Relaxed crystal structures

Fe2NiAl3 (Pmmm), relaxed in r2SCAN:
{"group": "Pmmm", "cell": {"a": 2.709, "b": 2.889, "c": 9.517}, "sites": [["Fe", "2q", 0, 0, 0.3273], ["Ni", "1a", 0, 0, 0], ["Al", "1h", 0.5, 0.5, 0.5], ["Al", "2t", 0.5, 0.5, 0.1566]]}

Fe5NiAl4 (R3m), relaxed in r2SCAN:
{"group": "R3m", "cell": {"a": 4.078, "c": 25.226}, "sites": [["Fe", "3a", 0, 0, 0], ["Al", "3a", 0, 0, 0.0989], ["Fe", "3a", 0, 0, 0.201], ["Al", "3a", 0, 0, 0.3035], ["Ni", "3a", 0, 0, 0.4005], ["Fe", "3a", 0, 0, 0.5011], ["Fe", "3a", 0, 0, 0.5975], ["Al", "3a", 0, 0, 0.6986], ["Fe", "3a", 0, 0, 0.8022], ["Al", "3a", 0, 0, 0.9025]]}

Fe3NiAl4 (P4/mmm), relaxed in r2SCAN:
{"group": "P4/mmm", "cell": {"a": 5.759, "c": 2.946}, "sites": [["Ni", "1a", 0, 0, 0], ["Fe", "2f", 0, 0.5, 0], ["Fe", "1c", 0.5, 0.5, 0], ["Al", "4k", 0.2459, 0.2459, 0.5]]}

Fe3NiAl4 (P4/mmm), relaxed in r2SCAN:
{"group": "P4/mmm", "cell": {"a": 4.06, "c": 5.945}, "sites": [["Ni", "1a", 0, 0, 0], ["Fe", "1c", 0.5, 0.5, 0], ["Fe", "1b", 0, 0, 0.5], ["Fe", "1d", 0.5, 0.5, 0.5], ["Al", "4i", 0, 0.5, 0.2402]]}

Fe3CoAl4 (P4/mmm), relaxed in r2SCAN:
{"group": "P4/mmm", "cell": {"a": 3.9, "c": 6.431}, "sites": [["Co", "1a", 0, 0, 0], ["Fe", "1c", 0.5, 0.5, 0], ["Fe", "1b", 0, 0, 0.5], ["Fe", "1d", 0.5, 0.5, 0.5], ["Al", "4i", 0, 0.5, 0.243]]}

Fe3NiAl4 (P4/mmm), relaxed in r2SCAN:
{"group": "P4/mmm", "cell": {"a": 2.669, "c": 14.122}, "sites": [["Fe", "1a", 0, 0, 0], ["Fe", "2g", 0, 0, 0.2581], ["Ni", "1b", 0, 0, 0.5], ["Al", "2h", 0.5, 0.5, 0.1291], ["Al", "2h", 0.5, 0.5, 0.387]]}

Fe3NiAl4 (Pmma), relaxed in r2SCAN:
{"group": "Pmma", "cell": {"a": 3.849, "b": 3.292, "c": 15.44}, "sites": [["Fe", "2e", 0.25, 0, 0.062], ["Fe", "2e", 0.25, 0, 0.5652], ["Fe", "2e", 0.25, 0, 0.8087], ["Ni", "2e", 0.25, 0, 0.3122], ["Al", "2f", 0.25, 0.5, 0.1885], ["Al", "2f", 0.25, 0.5, 0.4389], ["Al", "2f", 0.25, 0.5, 0.6858], ["Al", "2f", 0.25, 0.5, 0.936]]}
